Relaxed crystal structures

Lu4Hf3O12 (P-1), relaxed in r2SCAN:
{"group": "P-1", "cell": {"a": 6.264, "b": 6.342, "c": 12.571, "alpha": 99.37, "beta": 99.27, "gamma": 99.38}, "sites": [["Lu", "2i", 0.1112, 0.1346, 0.403], ["Lu", "2i", 0.1888, 0.3897, 0.6822], ["Lu", "2i", 0.2014, 0.3893, 0.1817], ["Lu", "2i", 0.3584, 0.6904, 0.9468], ["Hf", "2i", 0.1084, 0.143, 0.9059], ["Hf", "2i", 0.3536, 0.6744, 0.4468], ["Hf", "2i", 0.4931, 0.9942, 0.7478], ["O", "2i", 0.0701, 0.4158, 0.8419], ["O", "2i", 0.0694, 0.8314, 0.9626], ["O", "2i", 0.0886, 0.8195, 0.4623], ["O", "2i", 0.0898, 0.4306, 0.3424], ["O", "2i", 0.1787, 0.0564, 0.7146], ["O", "2i", 0.1824, 0.0387, 0.2037], ["O", "2i", 0.3141, 0.4085, 0.0309], ["O", "2i", 0.3267, 0.4248, 0.5357], ["O", "2i", 0.4216, 0.6944, 0.2908], ["O", "2i", 0.4246, 0.681, 0.7783], ["O", "2i", 0.4279, 0.0813, 0.9066], ["O", "2i", 0.4662, 0.1081, 0.4113]]}

Lu4Hf3O12 (P-1), relaxed in r2SCAN:
{"group": "P-1", "cell": {"a": 6.236, "b": 6.438, "c": 6.259, "alpha": 99.87, "beta": 99.48, "gamma": 98.75}, "sites": [["Hf", "1f", 0.5, 0, 0.5], ["Hf", "2i", 0.3491, 0.6709, 0.8961], ["Lu", "2i", 0.1118, 0.1338, 0.8014], ["Lu", "2i", 0.1937, 0.3887, 0.3651], ["O", "2i", 0.0851, 0.4319, 0.6884], ["O", "2i", 0.0858, 0.8213, 0.9187], ["O", "2i", 0.1843, 0.059, 0.4301], ["O", "2i", 0.3279, 0.4264, 0.0733], ["O", "2i", 0.4178, 0.6925, 0.5815], ["O", "2i", 0.4716, 0.1136, 0.823]]}

Lu4Ti3O12 (P-1), relaxed in r2SCAN:
{"group": "P-1", "cell": {"a": 5.986, "b": 6.378, "c": 6.097, "alpha": 100.84, "beta": 99.87, "gamma": 97.37}, "sites": [["Ti", "1f", 0.5, 0, 0.5], ["Ti", "2i", 0.3396, 0.6579, 0.9026], ["Lu", "2i", 0.1235, 0.1321, 0.8025], ["Lu", "2i", 0.2051, 0.3889, 0.3704], ["O", "2i", 0.0891, 0.4332, 0.6949], ["O", "2i", 0.0914, 0.8176, 0.9143], ["O", "2i", 0.192, 0.0535, 0.4359], ["O", "2i", 0.3332, 0.4281, 0.0713], ["O", "2i", 0.4173, 0.7056, 0.602], ["O", "2i", 0.501, 0.1387, 0.8154]]}
